Relaxed crystal structures

AuInS2 (P63/mmc), relaxed in r2SCAN:
{"group": "P6_3/mmc", "cell": {"a": 3.883, "c": 14.609}, "sites": [["Au", "2c", "1/3", "2/3", 0.25], ["In", "2a", 0, 0, 0], ["S", "4f", "1/3", "2/3", 0.0937]]}

CoFeS2 (I-42d), relaxed in r2SCAN:
{"group": "I-42d", "cell": {"a": 5.216, "c": 10.741}, "sites": [["Co", "4a", 0, 0, 0], ["Fe", "4b", 0, 0, 0.5], ["S", "8d", 0.2443, 0.25, 0.125]]}

CoS (F-43m), relaxed in r2SCAN:
{"group": "F-43m", "cell": {"a": 5.215}, "sites": [["Co", "4a", 0, 0, 0], ["S", "4c", 0.25, 0.25, 0.25]]}
